Relaxed structures from a DFT study of Al substituting for Ru at the coincidence interface of RuAl(110) with Ti(0001)

They can include metastable forms and reference structures, such as a clean host or a free molecule. Learned potentials proposed many of the starting structures, and made any amorphous part.

A periodic cell (Al60Ru60Ti72), relaxed in r2SCAN with the first 38 atoms held:
192
Lattice="8.9482 4.2182 0 -2.9827 12.6547 0 -0.1492 -0.9537 22.2344" pbc="T T T"
Ti 2.856 1.254 19.24
Ti 2.778 13.701 19.25
Ti -0.05 1.439 19.283
Ti -1.22 3.969 19.327
Ti 4.975 8.47 19.323
Ti 6.72 10.925 19.283
Ti 3.974 11.203 19.319
Ti 5.659 13.474 19.33
Ti 6.041 5.853 19.366
Ti 3.259 6.085 19.406
Ti 0.498 6.358 19.377
Ti 2.273 8.807 19.404
Ti -0.477 9.043 19.405
Ti 7.348 3.346 19.546
Ti 4.458 3.516 19.536
Ti 1.592 3.727 19.467
Ti 1.17 11.446 19.471
Ti -1.696 11.624 19.53
Ru 5.856 7.551 21.419
Ru 5.816 11.782 21.43
Ru -0.094 3.385 21.458
Ru 2.894 3.369 21.535
Ru -0.136 7.584 21.454
Ru 2.866 7.565 21.456
Ru -0.166 11.747 21.544
Ru 2.815 11.728 21.479
Ru -0.139 -0.886 21.566
Ru 5.859 3.344 21.566
Al 1.38 1.241 21.705
Al 4.337 1.221 21.696
Al -1.605 5.46 21.748
Al 4.301 13.88 21.736
Al 4.407 5.44 21.793
Al 7.379 5.45 21.752
Al 1.424 5.458 21.792
Al -1.681 9.682 21.786
Al 1.304 9.677 21.804
Al 4.324 9.673 21.759
Ru 0.031 2.182 1.519
Ru 2.998 2.172 1.504
Al 1.517 4.287 1.511
Al 4.497 4.279 1.536
Al 7.47 4.28 1.544
Ru 0.017 6.393 1.536
Ru 6.005 6.398 1.544
Al -1.492 8.498 1.496
Al 1.504 8.502 1.506
Al 4.495 8.505 1.494
Al 7.481 8.508 1.492
Ru 5.977 10.608 1.528
Al -1.486 12.72 1.538
Al 1.495 12.716 1.518
Al 4.472 12.714 1.494
Ru 2.983 14.816 1.515
Ru 5.955 14.818 1.542
Ru 3.017 6.394 1.554
Ru -0.007 10.606 1.564
Ru 2.993 10.609 1.553
Ru 0.005 0.047 3.631
Al 1.501 2.161 3.648
Al 4.479 2.159 3.648
Ru 0.011 4.276 3.612
Ru 2.993 4.267 3.627
Ru 5.975 4.268 3.631
Al -1.499 6.38 3.646
Al 7.483 6.382 3.647
Ru 0.003 8.487 3.615
Ru 2.994 8.494 3.617
Ru 5.972 8.492 3.612
Ru 0.002 12.704 3.628
Ru 2.983 12.701 3.621
Ru 5.963 12.705 3.611
Al 1.505 6.383 3.654
Al 4.492 6.38 3.659
Al -1.496 10.594 3.675
Al 1.491 10.594 3.679
Al 4.482 10.596 3.673
Al 4.467 14.812 3.661
Al 1.496 4.265 5.722
Al 4.481 4.264 5.738
Al 7.452 4.258 5.741
Ru -0.018 6.381 5.728
Ru 2.991 6.375 5.746
Ru 5.984 6.375 5.739
Al -1.5 8.486 5.719
Al 1.505 8.481 5.729
Al 4.465 8.482 5.74
Al 7.462 8.482 5.708
Al -1.502 12.698 5.737
Al 1.478 12.697 5.724
Al 4.473 12.697 5.716
Ru -0.002 2.152 5.755
Ru 2.981 2.159 5.755
Ru -0.006 10.584 5.782
Ru 2.98 10.584 5.786
Ru 5.967 10.586 5.776
Ru 2.977 14.807 5.763
Ru 5.96 14.807 5.77
Al 1.482 2.135 7.838
Al 4.454 2.146 7.848
Ru -0.009 4.24 7.827
Al 1.436 6.353 7.753
Al 4.519 6.368 7.795
Ru -0.001 8.487 7.843
Ru 5.975 8.474 7.839
Ru 2.964 12.686 7.828
Ru 5.957 12.686 7.839
Ru -0.03 0.033 7.877
Ru 2.99 4.308 7.898
Ru 5.958 4.255 7.885
Al -1.467 6.366 7.884
Al 7.434 6.354 7.871
Al -1.512 10.584 7.898
Al 1.484 10.578 7.901
Al 4.469 10.567 7.887
Ru -0.027 12.679 7.858
Al 4.461 14.796 7.87
Ru 2.961 8.412 7.956
Al 1.463 4.099 9.828
Al 7.493 8.445 9.838
Al -1.504 8.478 9.844
Al 1.445 12.701 9.836
Al 4.424 12.69 9.829
Al 4.489 4.158 9.907
Al 7.418 4.228 9.938
Al 1.388 8.579 9.935
Al 4.594 8.559 9.872
Al -1.558 12.688 9.888
Ru -0.046 2.12 10.079
Ru 2.952 2.111 10.063
Ru 0.173 6.309 10.106
Ti 2.879 6.409 10.087
Ru 2.943 14.758 10.076
Ru 5.924 14.757 10.137
Ru 5.83 6.376 10.196
Ru -0.035 10.622 10.239
Ru 2.993 10.597 10.181
Ru 6.019 10.6 10.155
Ti 4.383 2.087 12.104
Ti 1.496 2.195 12.114
Ti 7.533 6.583 12.131
Ti 4.306 14.543 12.121
Ti 0.245 4.702 12.207
Ti -0.689 7.339 12.216
Ti 6.418 9.189 12.248
Ti 3.742 9.603 12.247
Ti -1.756 10.028 12.228
Ti 5.502 11.943 12.229
Ti 2.683 12.208 12.229
Ti 2.995 4.625 12.336
Ti -0.123 12.359 12.277
Ti -0.041 -0.101 12.364
Ti 5.915 4.393 12.362
Ti 4.633 6.96 12.365
Ru 1.92 7.23 12.393
Ti 1.049 9.745 12.374
Ti 2.915 1.302 14.523
Ti 0.08 1.544 14.543
Ti 6.793 10.883 14.541
Ti 5.608 13.53 14.53
Ti 2.772 13.77 14.506
Ti 7.382 3.426 14.62
Ti 4.527 3.645 14.623
Ti 1.731 3.812 14.649
Ti -1.071 4.077 14.575
Ti 6.207 5.997 14.596
Ti 0.695 6.396 14.554
Ti -0.502 8.979 14.567
Ti 3.949 11.159 14.565
Ti 1.165 11.384 14.617
Ti -1.655 11.597 14.624
Ti 5.113 8.579 14.693
Ti 2.354 8.734 14.703
Ti 3.4 6.163 14.758
Ti 4.345 1.985 16.973
Ti 1.476 2.19 16.999
Ti 7.604 6.647 16.984
Ti 2.027 7.149 17.035
Ti -0.748 7.407 16.998
Ti 6.517 9.29 17.032
Ti 3.706 9.553 17.026
Ti -1.894 9.959 17.026
Ti 5.364 11.87 16.964
Ti 2.531 12.082 17.012
Ti 4.223 14.415 16.992
Ti -0.125 -0.177 17.087
Ti 5.981 4.276 17.103
Ti 3.164 4.506 17.13
Ti 0.367 4.79 17.053
Ti 4.812 6.895 17.052
Ti 0.906 9.772 17.055
Ti -0.278 12.272 17.064

A periodic cell (Al61Ru59Ti72), relaxed in r2SCAN with the first 38 atoms held:
192
Lattice="8.9482 4.2182 0 -2.9827 12.6547 0 -0.1492 -0.9537 22.2344" pbc="T T T"
Ti 2.856 1.254 19.24
Ti 2.778 13.701 19.25
Ti -0.05 1.439 19.283
Ti -1.22 3.969 19.327
Ti 4.975 8.47 19.323
Ti 6.72 10.925 19.283
Ti 3.974 11.203 19.319
Ti 5.659 13.474 19.33
Ti 6.041 5.853 19.366
Ti 3.259 6.085 19.406
Ti 0.498 6.358 19.377
Ti 2.273 8.807 19.404
Ti -0.477 9.043 19.405
Ti 7.348 3.346 19.546
Ti 4.458 3.516 19.536
Ti 1.592 3.727 19.467
Ti 1.17 11.446 19.471
Ti -1.696 11.624 19.53
Ru 5.856 7.551 21.419
Ru 5.816 11.782 21.43
Ru -0.094 3.385 21.458
Ru 2.894 3.369 21.535
Ru -0.136 7.584 21.454
Ru 2.866 7.565 21.456
Ru -0.166 11.747 21.544
Ru 2.815 11.728 21.479
Ru -0.139 -0.886 21.566
Ru 5.859 3.344 21.566
Al 1.38 1.241 21.705
Al 4.337 1.221 21.696
Al -1.605 5.46 21.748
Al 4.301 13.88 21.736
Al 4.407 5.44 21.793
Al 7.379 5.45 21.752
Al 1.424 5.458 21.792
Al -1.681 9.682 21.786
Al 1.304 9.677 21.804
Al 4.324 9.673 21.759
Ru 0.038 2.189 1.52
Ru 3.004 2.187 1.506
Al 1.525 4.296 1.514
Al 4.506 4.287 1.538
Al 7.472 4.289 1.545
Ru 0.026 6.405 1.539
Ru 6.011 6.408 1.548
Al -1.505 8.509 1.474
Al 1.518 8.512 1.49
Al 4.497 8.514 1.481
Al 7.513 8.516 1.469
Ru 5.986 10.617 1.532
Al -1.474 12.732 1.54
Al 1.502 12.727 1.518
Al 4.479 12.723 1.497
Ru 2.99 14.822 1.517
Ru 5.959 14.833 1.54
Ru 3.023 6.398 1.56
Ru -0.002 10.617 1.563
Ru 2.999 10.624 1.552
Ru 0.017 0.07 3.627
Al 1.522 2.182 3.649
Al 4.491 2.18 3.648
Ru 0.037 4.295 3.617
Ru 3.008 4.295 3.634
Ru 5.983 4.29 3.637
Ru -0.013 8.509 3.562
Ru 3.006 8.512 3.602
Ru 6.023 8.513 3.558
Ru 0.023 12.722 3.632
Ru 2.998 12.718 3.63
Ru 5.971 12.723 3.614
Al -1.467 6.401 3.667
Al 1.519 6.404 3.678
Al 4.5 6.403 3.678
Al 7.498 6.398 3.66
Al -1.491 10.62 3.673
Al 1.512 10.614 3.684
Al 4.491 10.615 3.679
Al 4.48 14.832 3.661
Al 1.415 8.51 5.579
Al 4.596 8.512 5.573
Al 1.529 4.31 5.739
Al 7.477 4.289 5.738
Al -1.461 8.512 5.713
Al 7.48 8.514 5.706
Al -1.487 12.728 5.726
Al 1.513 12.71 5.733
Al 4.485 12.71 5.732
Ru 0.028 2.188 5.755
Ru 3.006 2.189 5.755
Al 4.49 4.306 5.752
Ru 0.024 6.406 5.778
Ru 5.996 6.4 5.759
Ru 0.011 10.617 5.778
Ru 5.995 10.625 5.774
Ru 2.997 14.831 5.76
Ru 5.978 14.831 5.768
Ru 3.008 6.5 5.861
Ru 3.001 10.515 5.874
Al 3.005 8.489 7.711
Al 1.5 2.198 7.847
Ru -0.008 4.267 7.847
Ru 5.886 8.508 7.823
Ru -0.021 12.76 7.846
Ru 6.034 12.758 7.847
Ru 0.007 0.066 7.87
Al 4.485 2.189 7.853
Ru 3.008 4.305 7.89
Ru 6.006 4.253 7.887
Al 1.441 6.296 7.904
Al 4.579 6.293 7.882
Al -1.461 6.403 7.888
Al 7.467 6.385 7.852
Ru 0.143 8.519 7.869
Al -1.461 10.632 7.894
Al 1.435 10.724 7.915
Al 4.573 10.722 7.902
Ru 2.994 12.723 7.852
Al 4.501 14.823 7.87
Al 7.495 8.488 9.827
Al 4.468 12.74 9.829
Al 1.43 12.771 9.832
Al 1.545 4.294 9.888
Al 4.512 4.299 9.927
Al 7.475 4.276 9.934
Al -1.454 8.505 9.86
Al 4.622 8.517 9.923
Al -1.522 12.738 9.887
Al 1.463 8.51 9.992
Ru 0.022 2.195 10.064
Ru 2.98 2.2 10.067
Ru 6.014 6.413 10.084
Ru 3.039 6.513 10.081
Ru 2.974 14.806 10.085
Ru 5.969 14.796 10.149
Ru 0.037 6.356 10.184
Ru 0.01 10.641 10.211
Ru 2.975 10.639 10.16
Ru 5.991 10.622 10.155
Ti 4.406 2.033 12.093
Ti 1.506 2.209 12.086
Ti 7.572 6.57 12.109
Ti 4.301 14.482 12.136
Ti 4.719 6.76 12.194
Ti 6.369 9.168 12.24
Ti 5.424 11.873 12.248
Ti 2.656 12.104 12.16
Ti 0.201 4.734 12.282
Ti 1.918 6.978 12.319
Ti -0.796 7.328 12.33
Ti 3.61 9.377 12.251
Ti -1.824 10.036 12.276
Ti -0.147 12.369 12.272
Ti -0.034 -0.106 12.36
Ti 5.997 4.295 12.385
Ti 3.096 4.512 12.357
Ti 0.931 9.78 12.369
Ti 2.885 1.31 14.519
Ti 0.057 1.528 14.536
Ti 3.872 11.081 14.541
Ti 5.56 13.475 14.542
Ti 2.752 13.71 14.496
Ti 7.389 3.373 14.636
Ti 4.531 3.6 14.645
Ti 1.682 3.824 14.615
Ti -1.147 4.03 14.591
Ti 6.187 5.947 14.568
Ti 3.371 6.146 14.615
Ti 0.548 6.363 14.644
Ti 5.006 8.473 14.6
Ti 2.212 8.69 14.638
Ti -0.595 8.968 14.612
Ti 6.686 10.829 14.588
Ti 1.11 11.384 14.617
Ti -1.682 11.589 14.636
Ti 4.337 1.958 16.973
Ti 1.472 2.187 16.99
Ti 7.585 6.616 16.994
Ti 4.799 6.866 17.023
Ti -0.785 7.392 17.025
Ti 6.477 9.254 17.023
Ti 3.68 9.515 17.006
Ti 0.887 9.747 17.045
Ti -1.917 9.955 17.043
Ti 5.332 11.851 16.972
Ti 2.524 12.061 17.009
Ti 4.204 14.4 17.003
Ti -0.131 -0.187 17.094
Ti 5.977 4.258 17.114
Ti 3.147 4.496 17.115
Ti 0.338 4.761 17.079
Ti 2.012 7.13 17.068
Ti -0.292 12.262 17.067

A periodic cell (Al61Ru59Ti72), relaxed in r2SCAN with the first 38 atoms held:
192
Lattice="8.9482 4.2182 0 -2.9827 12.6547 0 -0.1492 -0.9537 22.2344" pbc="T T T"
Ti 2.856 1.254 19.24
Ti 2.778 13.701 19.25
Ti -0.05 1.439 19.283
Ti -1.22 3.969 19.327
Ti 4.975 8.47 19.323
Ti 6.72 10.925 19.283
Ti 3.974 11.203 19.319
Ti 5.659 13.474 19.33
Ti 6.041 5.853 19.366
Ti 3.259 6.085 19.406
Ti 0.498 6.358 19.377
Ti 2.273 8.807 19.404
Ti -0.477 9.043 19.405
Ti 7.348 3.346 19.546
Ti 4.458 3.516 19.536
Ti 1.592 3.727 19.467
Ti 1.17 11.446 19.471
Ti -1.696 11.624 19.53
Ru 5.856 7.551 21.419
Ru 5.816 11.782 21.43
Ru -0.094 3.385 21.458
Ru 2.894 3.369 21.535
Ru -0.136 7.584 21.454
Ru 2.866 7.565 21.456
Ru -0.166 11.747 21.544
Ru 2.815 11.728 21.479
Ru -0.139 -0.886 21.566
Ru 5.859 3.344 21.566
Al 1.38 1.241 21.705
Al 4.337 1.221 21.696
Al -1.605 5.46 21.748
Al 4.301 13.88 21.736
Al 4.407 5.44 21.793
Al 7.379 5.45 21.752
Al 1.424 5.458 21.792
Al -1.681 9.682 21.786
Al 1.304 9.677 21.804
Al 4.324 9.673 21.759
Ru 0.038 2.19 1.523
Ru 3.004 2.19 1.503
Al 1.518 4.296 1.513
Al 4.513 4.295 1.537
Al 7.478 4.296 1.548
Ru 0.027 6.403 1.54
Ru 6.011 6.417 1.55
Al -1.491 8.509 1.482
Al 1.533 8.512 1.48
Al 4.509 8.516 1.497
Al 7.495 8.516 1.495
Ru 5.99 10.614 1.533
Al -1.48 12.732 1.541
Al 1.484 12.728 1.495
Al 4.491 12.726 1.48
Ru 2.989 14.831 1.514
Ru 5.962 14.838 1.541
Ru 3.026 6.401 1.56
Ru -0.001 10.616 1.562
Ru 3.003 10.621 1.552
Ru 0.019 0.071 3.641
Al 1.518 2.185 3.649
Al 4.487 2.187 3.646
Ru 0.024 4.298 3.622
Ru 3.01 4.294 3.623
Ru 5.994 4.292 3.638
Ru 0.049 8.505 3.561
Ru 3.018 8.511 3.614
Ru 5.997 8.523 3.623
Ru 0.011 12.726 3.627
Ru 2.972 12.726 3.566
Ru 5.982 12.723 3.601
Al -1.47 6.404 3.676
Al 1.523 6.398 3.67
Al 4.513 6.406 3.673
Al 7.492 6.406 3.662
Al -1.487 10.616 3.68
Al 1.509 10.617 3.675
Al 4.503 10.62 3.681
Al 4.49 14.835 3.664
Al -1.374 8.513 5.578
Al 4.4 12.731 5.575
Al 1.532 4.295 5.724
Al 4.5 4.3 5.737
Al 1.501 8.512 5.71
Al 4.51 8.532 5.729
Al 7.484 8.532 5.73
Al -1.482 12.715 5.743
Al 1.518 12.728 5.71
Ru 0.026 2.183 5.758
Ru 3.005 2.184 5.753
Al 7.486 4.283 5.754
Ru 0.034 6.404 5.777
Ru 3.014 6.411 5.768
Ru 5.997 6.414 5.764
Ru 0.021 10.617 5.777
Ru 3 10.615 5.777
Ru 2.999 14.844 5.755
Ru 5.993 10.725 5.875
Ru 5.984 14.745 5.857
Al 5.989 12.755 7.713
Al 1.533 2.17 7.846
Al 4.513 2.201 7.849
Ru 0.069 4.262 7.848
Ru 2.956 8.48 7.84
Ru 6.001 8.514 7.85
Ru 3.112 12.73 7.826
Ru 0.058 12.755 7.846
Ru 0.024 0.063 7.89
Ru 3.024 4.301 7.872
Ru 5.974 4.334 7.888
Al -1.389 6.295 7.914
Al 1.507 6.387 7.895
Al 4.492 6.415 7.874
Al 7.494 6.397 7.855
Ru -0.103 8.503 7.866
Al 4.423 10.513 7.906
Al 1.507 10.615 7.89
Al -1.392 10.726 7.901
Al 4.415 14.949 7.877
Al 4.521 8.481 9.822
Al 7.567 8.46 9.835
Al 1.503 12.744 9.829
Al 1.572 4.28 9.891
Al 4.506 4.307 9.935
Al 7.468 4.283 9.927
Al 1.493 8.496 9.858
Al -1.495 12.723 9.885
Al 4.37 12.699 9.93
Al -1.421 8.488 9.989
Ru 0.049 2.171 10.066
Ru 3.006 2.178 10.062
Ru 6.022 6.439 10.092
Ru 5.958 14.717 10.078
Ru 2.983 14.829 10.076
Ru 0.037 6.367 10.197
Ru 3.03 6.441 10.152
Ru 2.991 10.585 10.155
Ru 6.009 10.563 10.171
Ru 0.009 10.653 10.189
Ti 4.404 2.033 12.097
Ti 1.514 2.182 12.086
Ti 7.568 6.574 12.102
Ti 4.704 6.762 12.171
Ti 6.332 9.176 12.161
Ti 3.594 9.402 12.23
Ti 2.631 12.127 12.247
Ti 4.284 14.475 12.163
Ti 0.212 4.717 12.286
Ti 1.906 7.001 12.313
Ti 0.897 9.731 12.305
Ti -1.847 10.05 12.283
Ti 5.433 11.902 12.257
Ti -0.139 12.352 12.267
Ti -0.044 -0.119 12.351
Ti 6.002 4.293 12.39
Ti 3.09 4.502 12.375
Ti -0.83 7.258 12.387
Ti 2.894 1.297 14.514
Ti 0.044 1.522 14.528
Ti 5.554 13.46 14.539
Ti 2.739 13.717 14.504
Ti 7.396 3.372 14.639
Ti 4.53 3.592 14.648
Ti 1.672 3.802 14.622
Ti -1.159 4.044 14.575
Ti 6.172 5.945 14.572
Ti 3.367 6.151 14.618
Ti 4.999 8.464 14.585
Ti 2.198 8.694 14.619
Ti -0.599 8.966 14.604
Ti 6.659 10.805 14.605
Ti 3.879 11.083 14.558
Ti 1.091 11.34 14.609
Ti -1.697 11.602 14.636
Ti 0.565 6.349 14.66
Ti 4.332 1.962 16.982
Ti 1.47 2.177 16.989
Ti 7.585 6.616 16.988
Ti 4.797 6.861 17.024
Ti -0.79 7.388 17.027
Ti 6.471 9.246 17.016
Ti 3.677 9.508 16.997
Ti 0.884 9.737 17.04
Ti -1.917 9.955 17.039
Ti 5.33 11.848 16.981
Ti 2.517 12.053 17.016
Ti 4.205 14.396 17.004
Ti -0.132 -0.188 17.097
Ti 5.977 4.255 17.118
Ti 3.143 4.495 17.119
Ti 0.333 4.754 17.079
Ti 2.011 7.13 17.071
Ti -0.289 12.257 17.065

A periodic cell (Al61Ru59Ti72), relaxed in r2SCAN with the first 38 atoms held:
192
Lattice="8.9482 4.2182 0 -2.9827 12.6547 0 -0.1492 -0.9537 22.2344" pbc="T T T"
Ti 2.856 1.254 19.24
Ti 2.778 13.701 19.25
Ti -0.05 1.439 19.283
Ti -1.22 3.969 19.327
Ti 4.975 8.47 19.323
Ti 6.72 10.925 19.283
Ti 3.974 11.203 19.319
Ti 5.659 13.474 19.33
Ti 6.041 5.853 19.366
Ti 3.259 6.085 19.406
Ti 0.498 6.358 19.377
Ti 2.273 8.807 19.404
Ti -0.477 9.043 19.405
Ti 7.348 3.346 19.546
Ti 4.458 3.516 19.536
Ti 1.592 3.727 19.467
Ti 1.17 11.446 19.471
Ti -1.696 11.624 19.53
Ru 5.856 7.551 21.419
Ru 5.816 11.782 21.43
Ru -0.094 3.385 21.458
Ru 2.894 3.369 21.535
Ru -0.136 7.584 21.454
Ru 2.866 7.565 21.456
Ru -0.166 11.747 21.544
Ru 2.815 11.728 21.479
Ru -0.139 -0.886 21.566
Ru 5.859 3.344 21.566
Al 1.38 1.241 21.705
Al 4.337 1.221 21.696
Al -1.605 5.46 21.748
Al 4.301 13.88 21.736
Al 4.407 5.44 21.793
Al 7.379 5.45 21.752
Al 1.424 5.458 21.792
Al -1.681 9.682 21.786
Al 1.304 9.677 21.804
Al 4.324 9.673 21.759
Ru 0.038 2.193 1.521
Ru 3.007 2.18 1.504
Al 1.544 4.297 1.491
Al 4.507 4.291 1.539
Al 7.481 4.289 1.547
Ru 0.024 6.402 1.539
Ru 6.012 6.404 1.548
Al -1.486 8.509 1.5
Al 1.49 8.514 1.481
Al 4.514 8.516 1.481
Al 7.486 8.517 1.479
Ru 5.989 10.626 1.532
Al -1.486 12.729 1.538
Al 1.51 12.728 1.516
Al 4.481 12.726 1.497
Ru 2.989 14.833 1.517
Ru 5.962 14.823 1.543
Ru 3.025 6.407 1.56
Ru -0.002 10.621 1.562
Ru 3 10.62 1.553
Ru 0.014 0.073 3.636
Al 1.527 2.179 3.647
Al 4.495 2.182 3.649
Ru 0.059 4.295 3.564
Ru 3.017 4.294 3.628
Ru 5.989 4.295 3.641
Ru 0.009 8.509 3.616
Ru 2.978 8.516 3.56
Ru 5.996 8.518 3.6
Ru 0.017 12.725 3.621
Ru 3.007 12.723 3.624
Ru 5.981 12.718 3.626
Al -1.47 6.401 3.676
Al 1.516 6.405 3.67
Al 4.512 6.406 3.679
Al 7.487 6.405 3.666
Al -1.487 10.615 3.675
Al 1.5 10.622 3.674
Al 4.504 10.617 3.678
Al 4.485 14.834 3.661
Al 4.407 8.514 5.573
Al 7.59 8.514 5.574
Al 1.513 4.299 5.722
Al -1.476 8.497 5.738
Al 1.525 8.517 5.711
Al -1.477 12.727 5.726
Al 1.497 12.731 5.713
Al 4.507 12.712 5.734
Ru 0.03 2.184 5.755
Ru 3.006 2.192 5.755
Al 4.504 4.308 5.751
Al 7.466 4.304 5.752
Ru 0.034 6.414 5.778
Ru 3.006 6.407 5.771
Ru 5.992 6.497 5.85
Ru 0.013 10.615 5.776
Ru 3 10.624 5.773
Ru 3.004 14.844 5.76
Ru 5.979 14.83 5.771
Ru 5.997 10.522 5.875
Al 6.021 8.492 7.691
Al 1.493 2.176 7.845
Ru -0.08 4.306 7.848
Ru 3.131 8.521 7.843
Ru -0.001 12.729 7.843
Ru 2.968 12.771 7.828
Ru 0.029 0.029 7.874
Al 4.473 2.206 7.854
Ru 2.964 4.276 7.875
Ru 5.978 4.299 7.9
Al 4.425 6.3 7.881
Al 7.564 6.29 7.859
Al 1.526 6.413 7.891
Al -1.376 6.518 7.915
Ru 0.076 8.551 7.862
Al -1.466 10.608 7.895
Al 1.532 10.642 7.89
Al 4.431 10.731 7.899
Ru 5.995 12.732 7.873
Al 4.486 14.843 7.876
Al 1.452 12.76 9.84
Al 4.409 12.761 9.826
Al 1.523 4.304 9.885
Al 4.494 4.311 9.927
Al 7.472 4.291 9.923
Al -1.45 8.526 9.881
Al 1.584 8.522 9.854
Al 4.52 8.523 9.918
Al 7.603 8.531 9.948
Al -1.51 12.727 9.889
Ru 6.029 6.504 10.019
Ru 0.03 2.189 10.057
Ru 2.973 2.189 10.064
Ru 3.052 6.438 10.132
Ru 5.979 10.623 10.147
Ru 2.961 14.84 10.095
Ru 0.056 6.437 10.18
Ru 0.026 10.639 10.196
Ru 3.007 10.638 10.167
Ru 5.962 14.785 10.164
Ti 4.394 2.035 12.091
Ti 1.51 2.188 12.096
Ti 7.565 6.568 12.105
Ti 4.71 6.741 12.172
Ti 5.42 11.857 12.178
Ti 2.636 12.133 12.222
Ti 4.292 14.476 12.157
Ti -0.045 -0.108 12.347
Ti 0.233 4.71 12.336
Ti 1.918 7.014 12.305
Ti -0.818 7.273 12.348
Ti 6.353 9.137 12.255
Ti 3.625 9.425 12.284
Ti 0.921 9.745 12.289
Ti -1.832 10.028 12.292
Ti -0.152 12.352 12.272
Ti 6 4.292 12.374
Ti 3.084 4.504 12.37
Ti 2.894 1.295 14.516
Ti 0.051 1.524 14.531
Ti 5.554 13.446 14.533
Ti 2.734 13.718 14.511
Ti 7.393 3.375 14.638
Ti 4.534 3.598 14.642
Ti 1.686 3.803 14.638
Ti -1.147 4.033 14.599
Ti 6.175 5.944 14.551
Ti 3.359 6.149 14.611
Ti 0.554 6.355 14.648
Ti 4.997 8.448 14.604
Ti 2.195 8.699 14.632
Ti -0.583 8.968 14.601
Ti 6.657 10.817 14.581
Ti 3.896 11.103 14.554
Ti 1.1 11.333 14.6
Ti -1.704 11.596 14.639
Ti 4.333 1.965 16.981
Ti 1.468 2.177 16.993
Ti 7.583 6.615 16.991
Ti 4.797 6.858 17.024
Ti -0.79 7.388 17.02
Ti 6.473 9.256 17.026
Ti 3.675 9.51 17.006
Ti 0.883 9.74 17.043
Ti -1.918 9.953 17.041
Ti 5.333 11.851 16.973
Ti 2.515 12.057 17.012
Ti 4.206 14.394 16.999
Ti -0.131 -0.188 17.096
Ti 5.978 4.255 17.112
Ti 3.147 4.496 17.12
Ti 0.338 4.756 17.088
Ti 2.011 7.131 17.066
Ti -0.29 12.256 17.062
